Relaxed structures: CH on PtTeS

In the stack, the two sheets are strained by up to about 3% to share a cell.

The stack (C18H18Pt4S4Te4), relaxed in r2SCAN+rVV10:
48
Lattice="7.5443 0 0 -3.7722 6.5336 0 0 0 22.0167" pbc="T T F"
Te 1.886 1.089 7.006
Te 5.658 1.089 7.007
Te 0 4.356 7.006
Te 3.772 4.356 7.007
Pt 0 0 8.445
Pt 3.772 0 8.445
Pt -1.886 3.267 8.444
Pt 1.886 3.267 8.445
S -0.001 2.179 9.644
S 3.773 2.178 9.645
S -1.886 5.443 9.644
S 1.886 5.444 9.645
H 0.31 1.621 12.345
H 2.824 1.622 12.343
H 5.34 1.622 12.341
H -0.947 3.8 12.341
H 1.567 3.8 12.341
H 4.082 3.8 12.341
H -2.205 5.978 12.345
H 0.31 5.978 12.341
H 2.825 5.978 12.343
C 2.824 1.621 13.449
C 5.34 1.622 13.448
C -0.947 3.8 13.448
C 1.567 3.799 13.447
C 4.082 3.8 13.447
C 0.31 5.978 13.448
C 2.825 5.978 13.449
C 0.31 1.621 13.45
C -2.205 5.978 13.45
C 0.31 0.17 13.915
C 2.825 0.17 13.914
C 5.34 0.17 13.913
C -0.947 2.348 13.913
C 1.568 2.348 13.914
C 4.082 2.348 13.912
C -2.205 4.526 13.913
C 0.31 4.526 13.913
C 2.825 4.526 13.913
H 0.31 0.17 15.022
H 2.825 0.17 15.021
H 5.339 0.17 15.02
H -0.948 2.348 15.02
H 1.568 2.348 15.02
H 4.082 2.348 15.019
H -2.205 4.525 15.02
H 0.31 4.526 15.019
H 2.825 4.525 15.02
